Relaxed surfaces of W5N6 (P63/mcm)

Miller indices refer to the conventional cell with roughly a = 4.9 Å, c = 11.3 Å. A slab's termination, or an adsorbate's site, needn't be the most stable one. Unless it was free, the lattice is the bulk crystal's, which may come from another functional.

A (11-20) slab (36 N and 30 W atoms), relaxed in RPBE:
66
Lattice="8.5276 0 0 0 11.3242 0 0 0 21.3068" pbc="T T F"
N 0 1.394 7.573
N 2.802 1.429 7.589
N 5.725 1.429 7.589
N 2.802 4.233 7.589
N 5.725 4.233 7.589
N 0 4.268 7.573
W 4.264 8.493 8.143
W 1.402 2.831 8.24
W 4.264 2.831 8.181
W 7.126 2.831 8.24
W 1.439 8.493 8.153
W 7.089 8.493 8.153
W 1.592 0.105 8.292
W 6.935 0.105 8.292
W 1.592 5.557 8.292
W 6.935 5.557 8.292
N 0 7.138 8.848
N 0 9.848 8.848
N 2.886 7.12 8.904
N 5.642 7.12 8.904
N 2.886 9.866 8.904
N 5.642 9.866 8.904
N 1.415 1.493 9.917
N 4.264 1.511 9.885
N 7.113 1.493 9.917
N 1.415 4.169 9.917
N 4.264 4.151 9.885
N 7.113 4.169 9.917
W 0 8.493 10.549
W 2.851 8.493 10.573
W 5.676 8.493 10.573
W 2.885 0 10.653
W 5.642 0 10.653
W 2.851 2.831 10.733
W 5.676 2.831 10.733
W 2.885 5.662 10.653
W 5.642 5.662 10.653
W 0 2.831 10.758
N 1.415 7.155 11.39
N 4.264 7.173 11.421
N 7.113 7.155 11.39
N 1.415 9.831 11.39
N 4.264 9.813 11.421
N 7.113 9.831 11.39
N 2.886 1.458 12.403
N 5.642 1.458 12.403
N 2.886 4.204 12.403
N 5.642 4.204 12.403
N 0 1.476 12.459
N 0 4.186 12.459
W 1.592 5.767 13.014
W 6.935 5.767 13.014
W 1.592 11.219 13.014
W 6.935 11.219 13.014
W 1.402 8.493 13.067
W 4.264 8.493 13.126
W 7.126 8.493 13.067
W 1.439 2.831 13.154
W 4.264 2.831 13.163
W 7.089 2.831 13.154
N 0 7.056 13.734
N 2.802 7.091 13.718
N 5.725 7.091 13.718
N 0 9.93 13.734
N 2.802 9.895 13.718
N 5.725 9.895 13.718

A (11-20) slab with C added as an adsorbate (1 C, 36 N and 30 W atoms), relaxed in RPBE with the first 38 atoms held:
67
Lattice="8.5276 0 0 0 11.3242 0 0 0 21.3068" pbc="T T F"
N 0 1.394 6.323
N 2.802 1.429 6.339
N 5.725 1.429 6.339
N 2.802 4.233 6.339
N 5.725 4.233 6.339
N 0 4.268 6.323
W 4.264 2.831 6.931
W 1.439 8.493 6.903
W 4.264 8.493 6.893
W 7.089 8.493 6.903
W 1.592 0.105 7.042
W 6.935 0.105 7.042
W 1.402 2.831 6.99
W 7.126 2.831 6.99
W 1.592 5.557 7.042
W 6.935 5.557 7.042
N 0 7.138 7.598
N 0 9.848 7.598
N 2.886 7.12 7.654
N 5.642 7.12 7.654
N 2.886 9.866 7.654
N 5.642 9.866 7.654
N 4.264 1.511 8.635
N 4.264 4.151 8.635
N 1.415 1.493 8.667
N 7.113 1.493 8.667
N 1.415 4.169 8.667
N 7.113 4.169 8.667
W 0 8.493 9.299
W 2.851 8.493 9.323
W 5.676 8.493 9.323
W 2.885 0 9.403
W 5.642 0 9.403
W 2.885 5.662 9.403
W 5.642 5.662 9.403
W 0 2.831 9.508
W 2.851 2.831 9.483
W 5.676 2.831 9.483
N 1.427 7.15 10.117
N 7.101 7.15 10.117
N 4.264 7.178 10.171
N 1.407 9.827 10.179
N 4.264 9.816 10.189
N 7.121 9.827 10.179
N 0 1.333 10.981
N 2.9 4.184 11.127
N 5.628 4.184 11.127
N 2.864 1.445 11.155
N 5.663 1.445 11.155
N 0 4.147 11.169
W 1.626 5.712 11.805
W 6.902 5.712 11.805
W 1.41 8.432 11.827
W 7.117 8.432 11.827
W 1.438 11.179 11.811
W 7.089 11.179 11.811
W 1.446 2.814 11.916
W 4.264 2.808 11.904
W 7.082 2.814 11.916
W 4.264 8.519 11.892
N 0 6.927 12.449
N 2.824 7.027 12.465
N 5.704 7.027 12.465
N 2.751 9.809 12.517
N 5.777 9.809 12.517
C 0 1.319 12.61
N 0 9.731 12.596

A (10-12) slab (48 N and 40 W atoms), relaxed in r2SCAN:
88
Lattice="4.8762 0 0 0 14.0527 0 0 0 27.7617" pbc="T T F"
N 0.768 6.935 7.482
N 1.67 13.962 7.482
W 4.843 5.085 7.779
W 2.471 12.111 7.779
N 0.762 3.214 7.968
N 1.676 10.241 7.968
W 0.274 0.912 8.338
W 2.164 7.938 8.338
N 3.218 6.24 8.444
N 4.097 13.266 8.444
W 2.423 4.248 8.803
W 0.015 11.274 8.803
N 3.241 2.281 9.13
N 4.073 9.308 9.13
W 2.447 0.251 9.393
W 4.867 7.277 9.393
N 0.802 5.258 9.626
N 1.637 12.285 9.626
W 4.863 3.343 9.912
W 2.451 10.369 9.912
N 0.795 1.446 10.27
N 1.643 8.472 10.27
N 3.22 4.445 10.726
N 4.094 11.471 10.726
W 2.437 2.519 11.059
W 0.001 9.545 11.059
N 3.252 0.606 11.406
N 4.062 7.632 11.406
W 4.875 5.587 11.638
W 2.439 12.614 11.638
N 0.802 3.575 11.86
N 1.636 10.601 11.86
W 4.875 1.668 12.197
W 2.44 8.695 12.197
N 1.62 6.772 12.515
N 0.818 13.798 12.515
W 2.437 4.75 12.744
W 0.001 11.776 12.744
N 3.252 2.732 13.001
N 4.062 9.759 13.001
W 2.444 0.815 13.317
W 4.87 7.842 13.317
N 4.058 5.922 13.639
N 3.257 12.948 13.639
N 0.819 1.88 14.123
N 1.62 8.906 14.123
W 2.432 6.986 14.444
W 0.006 14.012 14.444
N 1.624 5.069 14.761
N 0.814 12.095 14.761
W 2.439 3.051 15.018
W 4.875 10.077 15.018
N 3.256 1.029 15.247
N 4.059 8.055 15.247
W 0.002 6.133 15.565
W 2.437 13.159 15.565
N 4.074 4.226 15.901
N 3.24 11.252 15.901
W 0.001 2.214 16.124
W 2.437 9.24 16.124
N 0.814 0.169 16.356
N 1.624 7.195 16.356
W 2.439 5.282 16.703
W 4.875 12.308 16.703
N 1.656 3.356 17.035
N 0.782 10.383 17.035
N 4.081 6.355 17.492
N 3.233 13.381 17.492
W 0.013 4.458 17.85
W 2.425 11.484 17.85
N 4.075 2.543 18.135
N 3.24 9.569 18.135
W 0.009 0.524 18.368
W 2.429 7.55 18.368
N 1.635 5.52 18.632
N 0.803 12.546 18.632
W 2.453 3.553 18.958
W 4.861 10.579 18.958
N 1.659 1.561 19.318
N 0.78 8.587 19.318
W 4.602 6.889 19.423
W 2.712 13.916 19.423
N 4.114 4.587 19.794
N 3.2 11.613 19.794
W 0.033 2.716 19.983
W 2.405 9.743 19.983
N 4.108 0.866 20.28
N 3.207 7.892 20.28

A (10-14) slab (60 N and 50 W atoms), relaxed in r2SCAN:
110
Lattice="4.8762 0 0 0 20.2849 0 0 0 26.4309" pbc="T T F"
N 3.846 17.657 7.426
N 0.764 7.109 7.679
N 3.221 1.811 7.839
N 1.548 12.105 7.771
W 2.354 3.501 8.196
N 2.747 5.459 8.213
W 2.495 13.708 8.224
W 4.643 5.533 8.278
W 4.447 8.489 8.287
N 2.036 15.658 8.332
W 0.169 18.726 8.288
N 0.722 0.446 8.578
N 4.072 10.542 8.573
W 2.548 17.392 8.819
W 4.836 2.374 8.861
W 2.392 7.34 8.888
W 4.84 12.462 8.886
N 0.782 4.31 9.432
N 1.641 9.374 9.426
N 4.083 14.302 9.355
N 3.271 19.557 9.421
W 2.401 1.184 9.661
W 2.444 11.299 9.678
N 3.188 3.093 10.033
N 1.668 13.214 10.027
N 0.794 18.381 10.149
N 4.083 8.256 10.227
W 4.862 0.03 10.5
W 2.518 5.084 10.488
W 0.018 10.14 10.484
W 2.484 15.151 10.477
N 0.772 1.937 10.786
N 4.067 12.035 10.811
N 3.244 17.183 10.884
N 1.646 7.035 10.981
W 0.01 14.018 11.213
W 2.442 19.099 11.239
W 4.817 3.843 11.299
W 2.437 8.962 11.283
N 3.219 0.745 11.589
N 1.658 10.889 11.595
N 0.817 16.005 11.684
N 4.057 5.882 11.771
W 4.875 17.921 12.027
W 0.012 7.789 12.079
N 4.075 9.698 12.398
N 0.815 19.837 12.379
N 1.615 4.696 12.489
N 3.251 14.816 12.47
W 4.86 1.525 12.835
W 0.01 11.666 12.818
W 2.44 16.743 12.797
W 2.431 6.618 12.866
N 3.263 18.652 13.129
N 1.616 8.528 13.171
N 4.052 3.521 13.302
N 0.822 13.644 13.26
W 2.454 0.363 13.596
W 4.874 5.429 13.634
W 2.428 10.507 13.613
W 0.008 15.554 13.565
N 0.823 17.477 13.942
N 4.063 7.357 13.96
N 3.24 12.474 14.033
N 1.623 2.335 14.052
W 2.439 4.251 14.404
W 2.426 14.383 14.352
N 1.621 6.167 14.747
N 3.257 16.291 14.66
N 4.095 1.143 14.842
N 0.78 11.284 14.836
W 0.001 13.211 15.148
W 2.498 18.329 15.132
W 4.872 3.074 15.192
W 2.428 8.154 15.218
N 0.792 15.137 15.45
N 4.07 4.989 15.546
N 3.248 10.138 15.62
N 1.666 20.236 15.645
W 2.452 1.857 15.931
W 2.42 12.033 15.947
W 4.797 17.089 15.943
W 4.83 7.022 15.954
N 3.231 13.917 16.204
N 1.644 3.792 16.282
N 0.77 8.958 16.404
N 4.127 19.08 16.398
W 0.037 0.704 16.77
W 4.87 10.874 16.753
N 4.043 2.616 17.01
N 0.797 12.799 17.005
N 1.656 17.862 16.999
N 3.231 7.87 17.076
W 2.474 9.711 17.544
W 0.046 14.833 17.543
W 4.766 4.781 17.612
W 2.478 19.799 17.57
N 1.716 1.441 17.853
N 3.243 11.63 17.858
W 2.269 3.446 18.143
N 0.402 6.515 18.099
W 2.867 13.683 18.143
W 4.819 8.464 18.206
W 2.671 16.64 18.153
N 4.568 16.713 18.218
W 0.084 18.671 18.235
N 4.094 0.076 18.592
N 0.89 10.067 18.66
N 1.674 15.064 18.752
N 3.468 4.515 19.005

A (11-20) slab (60 N and 50 W atoms), relaxed in r2SCAN:
110
Lattice="8.4459 0 0 0 11.2315 0 0 0 26.1206" pbc="T T F"
N 0 1.375 7.574
N 2.776 1.413 7.553
N 5.669 1.413 7.553
N 0 4.241 7.574
N 2.776 4.203 7.553
N 5.669 4.203 7.553
W 1.384 2.808 8.194
W 4.223 2.808 8.155
W 7.061 2.808 8.194
W 1.423 8.424 8.161
W 4.223 8.424 8.152
W 7.023 8.424 8.161
W 1.626 0.088 8.297
W 6.82 0.088 8.297
W 1.626 5.527 8.297
W 6.82 5.527 8.297
N 0 7.076 8.847
N 0 9.771 8.847
N 2.859 7.069 8.917
N 5.587 7.069 8.917
N 2.859 9.778 8.917
N 5.587 9.778 8.917
N 4.223 1.493 9.83
N 4.223 4.123 9.83
N 1.401 1.484 9.856
N 7.045 1.484 9.856
N 1.401 4.131 9.856
N 7.045 4.131 9.856
W 0 8.424 10.543
W 2.835 5.621 10.642
W 5.611 5.621 10.642
W 2.816 8.424 10.574
W 5.63 8.424 10.574
W 2.835 11.227 10.642
W 5.611 11.227 10.642
W 0 2.808 10.653
W 2.824 2.808 10.655
W 5.622 2.808 10.655
N 1.406 7.083 11.399
N 4.223 7.1 11.406
N 7.04 7.083 11.399
N 4.223 9.747 11.406
N 1.406 9.764 11.399
N 7.04 9.764 11.399
N 0 1.484 12.273
N 2.812 1.467 12.276
N 5.633 1.467 12.276
N 0 4.132 12.273
N 2.812 4.148 12.276
N 5.633 4.148 12.276
W 1.408 8.424 13.019
W 4.223 8.424 13.03
W 7.038 8.424 13.019
W 1.374 0 13.06
W 7.072 0 13.06
W 1.408 2.808 13.102
W 4.223 2.808 13.09
W 7.038 2.808 13.102
W 1.374 5.616 13.06
W 7.072 5.616 13.06
N 0 7.099 13.847
N 2.812 7.083 13.845
N 5.633 7.083 13.845
N 0 9.748 13.847
N 2.812 9.764 13.845
N 5.633 9.764 13.845
N 1.406 1.467 14.722
N 4.223 1.485 14.715
N 7.04 1.467 14.722
N 1.406 4.148 14.722
N 4.223 4.131 14.715
N 7.04 4.148 14.722
W 2.835 0.005 15.478
W 5.611 0.005 15.478
W 2.816 2.808 15.547
W 5.63 2.808 15.547
W 2.835 5.611 15.478
W 5.611 5.611 15.478
W 0 8.424 15.467
W 2.824 8.424 15.466
W 5.622 8.424 15.466
W 0 2.808 15.578
N 1.401 7.1 16.264
N 4.223 7.109 16.291
N 7.045 7.1 16.264
N 1.401 9.747 16.264
N 4.223 9.738 16.291
N 7.045 9.747 16.264
N 2.859 1.454 17.204
N 5.587 1.454 17.204
N 2.859 4.162 17.204
N 5.587 4.162 17.204
N 0 1.46 17.274
N 0 4.155 17.274
W 1.626 5.704 17.824
W 6.82 5.704 17.824
W 1.626 11.143 17.824
W 6.82 11.143 17.824
W 1.384 8.424 17.927
W 7.061 8.424 17.927
W 1.423 2.808 17.959
W 4.223 2.808 17.969
W 7.023 2.808 17.959
W 4.223 8.424 17.966
N 0 6.991 18.547
N 0 9.857 18.547
N 2.776 7.028 18.567
N 5.669 7.028 18.567
N 2.776 9.819 18.567
N 5.669 9.819 18.567

A (11-21) slab (60 N and 50 W atoms), relaxed in r2SCAN:
110
Lattice="8.4459 0 0 4.2229 11.493 0 0 0 26.6531" pbc="T T F"
N 8.57 6.171 7.453
W 9.975 4.904 7.662
W 4.275 7.624 7.993
W 7.158 7.584 8.01
W 9.858 7.699 8.034
N 1.428 0.377 8.21
N 4.213 0.387 8.236
N 7.011 0.42 8.233
N 2.875 6.179 8.406
N 1.431 3.123 8.476
N 5.657 6.19 8.514
N 6.95 3.13 8.742
N 4.196 3.183 8.725
W 6.814 10.469 8.687
W 10.093 10.473 8.696
N 5.64 8.806 8.98
N 8.45 8.87 8.991
N 11.359 8.863 9.021
W 2.817 1.686 9.076
W 5.602 1.686 9.126
W 8.399 1.687 9.059
W 5.717 4.389 9.702
W 2.849 4.423 9.85
W 2.829 7.192 10.345
W 5.646 7.173 10.334
W 8.462 7.252 10.356
N 2.81 0.061 10.47
N 5.619 0.052 10.493
N 8.439 0.073 10.468
N 7.084 5.723 10.823
N 4.22 5.706 10.872
N 9.856 5.754 10.882
N 2.8 2.643 10.987
N 5.617 2.658 11.021
N 8.443 2.667 10.975
W 5.609 9.919 10.979
W 11.306 9.934 10.973
N 4.24 8.308 11.433
N 7.061 8.343 11.432
N 9.866 8.355 11.438
W 1.394 1.194 11.515
W 4.217 1.188 11.53
W 7.038 1.197 11.534
W 7.053 3.936 12.107
W 9.834 3.937 12.133
W 4.231 6.671 12.738
W 7.047 6.668 12.724
W 9.864 6.685 12.743
N 5.621 11.036 12.831
N 8.445 11.041 12.841
N 11.251 11.041 12.848
N 5.639 5.191 13.243
N 8.455 5.2 13.243
N 2.815 5.2 13.258
W 7.058 9.418 13.322
W 9.834 9.43 13.331
N 1.408 2.156 13.396
N 4.214 2.155 13.41
N 7.029 2.165 13.41
N 5.64 7.807 13.805
N 8.446 7.808 13.812
N 11.271 7.812 13.822
W 2.805 0.67 13.91
W 5.622 0.687 13.929
W 8.438 0.685 13.915
W 2.835 3.418 14.52
W 5.616 3.42 14.546
W 2.828 6.161 15.138
W 5.631 6.158 15.119
W 8.452 6.167 15.123
N 4.206 10.54 15.22
N 7.025 10.493 15.215
N 9.831 10.506 15.221
N 7.051 4.698 15.632
N 4.225 4.688 15.678
N 9.869 4.713 15.666
W 5.586 8.914 15.68
W 11.283 8.929 15.675
N 2.813 1.601 15.771
N 5.585 1.632 15.83
N 8.449 1.649 15.781
N 4.23 7.282 16.185
N 7.05 7.303 16.16
N 9.859 7.295 16.183
W 4.207 0.103 16.298
W 1.394 0.164 16.308
W 7.023 0.183 16.32
W 1.374 2.932 16.803
W 6.952 2.966 16.951
W 7.067 5.669 17.527
W 4.269 5.669 17.594
W 9.852 5.67 17.577
N 5.533 9.985 17.632
N 8.441 9.979 17.662
N 11.252 10.043 17.673
N 5.719 4.226 17.911
N 8.473 4.173 17.928
W 6.798 8.375 17.957
W 10.078 8.38 17.966
N 7.012 1.166 18.139
N 1.348 1.177 18.248
N 2.792 4.233 18.178
N 5.657 6.936 18.42
N 2.795 6.978 18.443
N 8.456 6.968 18.417
W 7.034 11.149 18.619
W 9.734 11.264 18.643
W 4.171 11.224 18.66
W 2.693 2.451 18.992
N 4.099 1.184 19.201

A (11-21) slab (60 N and 50 W atoms), relaxed in r2SCAN with the first 44 atoms held:
110
Lattice="8.4459 0 0 4.2229 11.493 0 0 0 26.0574" pbc="T T F"
N 2.816 6.237 10.858
N 5.629 6.237 10.858
N 8.446 6.236 10.86
W 7.038 10.459 10.944
W 9.854 10.459 10.944
N 1.406 3.187 11.029
N 4.223 3.188 11.027
N 7.039 3.187 11.029
N 5.629 8.848 11.425
N 8.446 8.847 11.427
N 11.262 8.848 11.425
W 2.815 1.71 11.54
W 5.631 1.71 11.54
W 8.446 1.71 11.54
W 2.815 4.453 12.135
W 5.631 4.453 12.135
W 2.815 7.197 12.731
W 5.631 7.197 12.731
W 8.446 7.197 12.731
N 2.816 0.059 12.845
N 5.629 0.059 12.845
N 8.446 0.06 12.843
N 4.223 5.719 13.243
N 7.039 5.72 13.241
N 9.852 5.72 13.241
W 5.631 9.941 13.327
W 11.261 9.941 13.327
N 2.816 2.67 13.412
N 5.629 2.67 13.412
N 8.446 2.67 13.41
N 4.223 8.33 13.81
N 7.039 8.331 13.808
N 9.852 8.331 13.808
W 1.408 1.192 13.922
W 4.223 1.192 13.922
W 7.038 1.192 13.922
W 7.038 3.936 14.518
W 9.854 3.936 14.518
W 4.223 6.68 15.114
W 7.038 6.68 15.114
W 9.854 6.68 15.114
N 5.629 11.035 15.228
N 8.446 11.035 15.226
N 11.262 11.035 15.228
W 2.995 5.301 7.754
W 5.451 5.301 7.754
W 8.446 8.221 7.979
W 5.623 8.338 7.977
W 11.269 8.338 7.977
N 2.795 0.913 8.212
N 5.65 0.913 8.212
N 8.446 0.921 8.226
N 4.223 6.824 8.445
N 6.991 6.774 8.401
N 9.9 6.774 8.401
N 2.749 3.586 8.564
N 5.697 3.586 8.564
W 5.832 10.996 8.64
W 11.06 10.996 8.64
N 8.446 3.707 8.733
W 4.223 2.122 9.046
N 7.104 9.386 9.021
N 9.788 9.386 9.021
W 1.385 2.2 9.116
W 7.06 2.2 9.116
N 4.223 9.409 9.054
W 7.059 4.928 9.832
W 9.832 4.928 9.832
W 4.223 7.745 10.335
W 7.038 7.711 10.329
W 9.853 7.711 10.329
N 1.397 0.584 10.501
N 4.223 0.589 10.472
N 7.049 0.584 10.501
N 2.814 5.208 15.614
N 5.632 5.208 15.614
N 8.446 5.209 15.63
W 7.065 9.443 15.681
W 9.826 9.443 15.681
N 1.386 2.147 15.806
N 7.06 2.147 15.806
N 4.223 2.152 15.808
N 5.621 7.804 16.167
N 8.446 7.794 16.178
N 11.271 7.804 16.167
W 2.821 0.69 16.318
W 5.625 0.69 16.318
W 8.446 0.66 16.347
W 2.646 3.481 16.926
W 5.8 3.481 16.926
W 8.446 6.131 17.543
W 2.837 6.156 17.512
W 5.609 6.156 17.512
N 4.223 10.444 17.741
N 7.083 10.494 17.691
N 9.809 10.494 17.691
N 4.223 4.625 17.848
N 6.999 4.664 17.837
N 9.892 4.664 17.837
W 5.847 8.847 17.936
W 11.044 8.847 17.936
N 2.794 1.658 18.144
N 5.652 1.658 18.144
N 8.446 1.462 18.244
N 4.223 7.426 18.412
N 6.986 7.396 18.419
N 9.906 7.396 18.419
W 4.223 0.256 18.638
W 1.403 0.163 18.666
W 7.043 0.163 18.666

A (11-22) slab (60 N and 50 W atoms), relaxed in r2SCAN:
110
Lattice="8.4459 0 0 0 12.2443 0 0 0 25.9221" pbc="T T F"
N 4.223 9.301 7.378
W 0 7.588 7.478
W 2.804 7.773 7.507
W 5.642 7.773 7.507
N 4.223 6.435 7.557
N 1.37 6.097 7.716
N 7.076 6.097 7.716
N 1.543 11.853 8.353
N 4.223 11.943 8.386
N 6.903 11.853 8.353
W 2.806 10.306 8.577
W 5.64 10.306 8.577
W 1.207 4.092 8.673
W 7.239 4.092 8.673
N 1.342 8.638 8.656
N 7.103 8.638 8.656
N 1.453 2.19 9.257
N 6.993 2.19 9.257
W 0 0.546 9.376
N 4.223 2.242 9.444
W 2.819 0.689 9.5
W 5.627 0.689 9.5
W 4.223 6.724 9.613
W 1.415 6.735 9.653
W 7.031 6.735 9.653
N 0 5.164 9.943
N 2.838 5.191 9.909
N 5.608 5.191 9.909
N 0 11.015 10.495
N 2.814 10.996 10.527
N 5.632 10.996 10.527
W 1.409 9.298 10.727
W 7.036 9.298 10.727
W 2.841 3.187 10.768
W 5.605 3.187 10.768
N 0 7.653 10.943
N 2.849 7.664 10.897
N 5.597 7.664 10.897
N 0 1.225 11.538
N 2.807 1.204 11.574
N 5.639 1.204 11.574
W 1.399 11.921 11.765
W 4.223 11.91 11.777
W 7.047 11.921 11.765
W 0 5.787 11.929
W 2.818 5.775 11.9
W 5.628 5.775 11.9
N 1.409 4.242 12.131
N 4.223 4.208 12.121
N 7.037 4.242 12.131
N 1.41 10.031 12.745
N 7.036 10.031 12.745
N 4.223 10.045 12.75
W 1.397 2.238 12.961
W 7.048 2.238 12.961
W 2.834 8.36 12.961
W 5.611 8.36 12.961
N 1.41 6.69 13.177
N 4.223 6.676 13.172
N 7.036 6.69 13.177
N 1.409 0.234 13.791
N 7.037 0.234 13.791
N 4.223 0.268 13.801
W 0 10.934 13.993
W 2.818 10.946 14.022
W 5.628 10.946 14.022
W 4.223 4.811 14.145
W 1.399 4.8 14.157
W 7.047 4.8 14.157
N 2.807 3.273 14.348
N 5.639 3.273 14.348
N 0 3.252 14.384
N 0 9.068 14.979
N 2.849 9.057 15.025
N 5.597 9.057 15.025
W 2.841 1.289 15.154
W 5.605 1.289 15.154
W 1.409 7.423 15.195
W 7.036 7.423 15.195
N 0 5.706 15.427
N 2.814 5.725 15.395
N 5.632 5.725 15.395
N 2.838 11.53 16.013
N 5.608 11.53 16.013
N 0 11.557 15.979
W 1.415 9.986 16.269
W 4.223 9.997 16.309
W 7.031 9.986 16.269
W 2.819 3.787 16.422
W 5.627 3.787 16.422
N 4.223 2.235 16.478
W 0 3.931 16.546
N 1.453 2.287 16.665
N 6.993 2.287 16.665
W 1.207 0.384 17.25
W 7.239 0.384 17.25
W 2.806 6.415 17.345
W 5.64 6.415 17.345
N 1.342 8.083 17.266
N 7.103 8.083 17.266
N 4.223 4.777 17.536
N 1.543 4.868 17.569
N 6.903 4.868 17.569
N 1.37 10.624 18.206
N 7.076 10.624 18.206
W 2.804 8.948 18.415
W 5.642 8.948 18.415
W 0 9.133 18.444
N 4.223 10.286 18.365
N 4.223 7.42 18.544

A (11-22) slab (60 N and 50 W atoms), relaxed in r2SCAN with the first 44 atoms held:
110
Lattice="8.4459 0 0 0 12.2443 0 0 0 25.1792" pbc="T T F"
N 1.406 2.182 10.672
N 4.223 2.183 10.67
N 7.039 2.182 10.672
W 0 0.634 10.885
W 2.815 0.634 10.885
W 5.631 0.634 10.885
W 1.408 6.756 10.885
W 4.223 6.756 10.885
W 7.038 6.756 10.885
N 0 5.206 11.1
N 2.816 5.207 11.098
N 5.629 5.207 11.098
N 0 11.006 11.843
N 2.816 11.005 11.845
N 5.629 11.005 11.845
W 2.815 3.209 12.003
W 5.631 3.209 12.003
W 1.408 9.331 12.003
W 7.038 9.331 12.003
N 0 7.657 12.164
N 2.816 7.658 12.162
N 5.629 7.658 12.162
N 0 1.212 12.907
N 2.816 1.211 12.909
N 5.629 1.211 12.909
W 0 5.785 13.122
W 2.815 5.785 13.122
W 5.631 5.785 13.122
W 1.408 11.907 13.122
W 4.223 11.907 13.122
W 7.038 11.907 13.122
N 1.406 4.236 13.334
N 4.223 4.235 13.336
N 7.039 4.236 13.334
N 1.406 10.034 14.081
N 4.223 10.035 14.079
N 7.039 10.034 14.081
W 1.408 2.238 14.24
W 7.038 2.238 14.24
W 2.815 8.36 14.24
W 5.631 8.36 14.24
N 1.406 6.687 14.398
N 4.223 6.686 14.4
N 7.039 6.687 14.398
N 2.718 0.502 7.423
N 5.728 0.502 7.423
N 0 0.561 7.502
N 0 9.969 7.596
N 2.751 9.625 7.808
N 5.695 9.625 7.808
W 1.585 11.128 7.795
W 6.861 11.128 7.795
W 2.953 4.861 7.916
W 5.493 4.861 7.916
N 2.777 3.01 8.281
N 5.669 3.01 8.281
W 4.223 1.426 8.464
N 0 3.133 8.536
N 4.223 6.375 8.537
W 1.392 1.556 8.572
W 7.054 1.556 8.572
W 2.764 7.824 8.611
W 5.682 7.824 8.611
W 0 7.796 8.67
N 1.445 6.222 8.797
N 7.001 6.222 8.797
N 1.406 11.95 9.645
N 4.223 11.959 9.638
N 7.04 11.95 9.645
W 1.387 4.112 9.832
W 7.059 4.112 9.832
N 4.223 8.593 9.926
W 2.863 10.25 9.861
W 5.583 10.25 9.861
N 1.376 8.632 9.959
N 7.07 8.632 9.959
N 4.223 0.225 15.141
N 1.391 0.231 15.154
N 7.055 0.231 15.154
W 1.402 4.788 15.356
W 4.223 4.844 15.399
W 7.044 4.788 15.356
W 0 10.917 15.388
W 2.815 10.922 15.355
W 5.631 10.922 15.355
N 0 3.203 15.57
N 2.825 3.269 15.575
N 5.621 3.269 15.575
N 2.881 8.98 16.314
N 5.565 8.98 16.314
W 1.384 7.361 16.414
W 7.062 7.361 16.414
W 2.847 1.204 16.577
W 5.598 1.204 16.577
N 0 5.625 16.681
N 2.699 5.683 16.688
N 5.747 5.683 16.688
N 2.844 11.502 17.326
N 5.602 11.502 17.326
N 0 11.149 17.445
W 0 3.557 17.497
W 2.784 3.788 17.538
W 5.662 3.788 17.538
W 1.428 9.826 17.49
W 7.018 9.826 17.49
W 4.223 9.985 17.521
N 0 8.307 17.64
N 1.509 2.243 17.684
N 6.937 2.243 17.684
N 4.223 2.301 17.724

A (10-10) slab (36 N and 30 W atoms), relaxed in r2SCAN:
66
Lattice="4.8762 0 0 0 11.2315 0 0 0 27.4088" pbc="T T F"
N 3.377 6.997 7.507
W 4.698 8.424 7.493
N 3.377 9.851 7.507
W 2.409 8.424 8.749
N 4.064 1.444 8.752
W 2.532 2.808 8.78
N 4.064 4.172 8.752
W 2.718 5.636 8.782
N 0.835 7.09 8.82
N 0.835 9.757 8.82
W 2.718 11.212 8.782
N 1.628 1.477 10.125
W 0.037 2.808 10.108
N 1.628 4.139 10.125
W 4.866 0.013 10.184
W 4.866 5.602 10.184
N 3.251 7.098 10.231
W 0.013 8.424 10.205
N 3.251 9.749 10.231
W 2.439 2.808 11.545
N 4.087 1.478 11.565
N 4.087 4.138 11.565
N 0.807 7.089 11.62
W 2.437 8.424 11.622
N 0.807 9.758 11.62
N 1.634 1.467 12.966
W 0.012 2.808 12.966
N 1.634 4.149 12.966
W 4.869 5.617 13.017
N 3.253 7.095 13.026
W 4.876 8.424 13.03
N 3.253 9.752 13.026
W 4.869 11.23 13.017
W 2.445 0.001 14.392
N 4.061 1.48 14.383
W 2.439 2.808 14.379
N 4.061 4.136 14.383
W 2.445 5.615 14.392
N 0.804 7.082 14.443
W 2.426 8.424 14.443
N 0.804 9.765 14.443
N 1.632 1.474 15.789
W 0.001 2.808 15.787
N 1.632 4.142 15.789
N 3.228 7.093 15.844
N 3.228 9.754 15.844
W 4.875 8.424 15.864
N 4.063 1.482 17.178
W 2.425 2.808 17.203
N 4.063 4.133 17.178
W 2.449 5.629 17.225
W 2.449 11.218 17.225
N 0.81 7.093 17.284
W 2.401 8.424 17.301
N 0.81 9.754 17.284
W 4.597 0.02 18.627
N 1.603 1.474 18.589
N 1.603 4.142 18.589
W 4.597 5.596 18.627
W 4.782 8.424 18.629
W 0.029 2.808 18.659
N 3.25 7.059 18.657
N 3.25 9.788 18.657
N 3.937 1.381 19.902
W 2.616 2.808 19.916
N 3.937 4.235 19.902
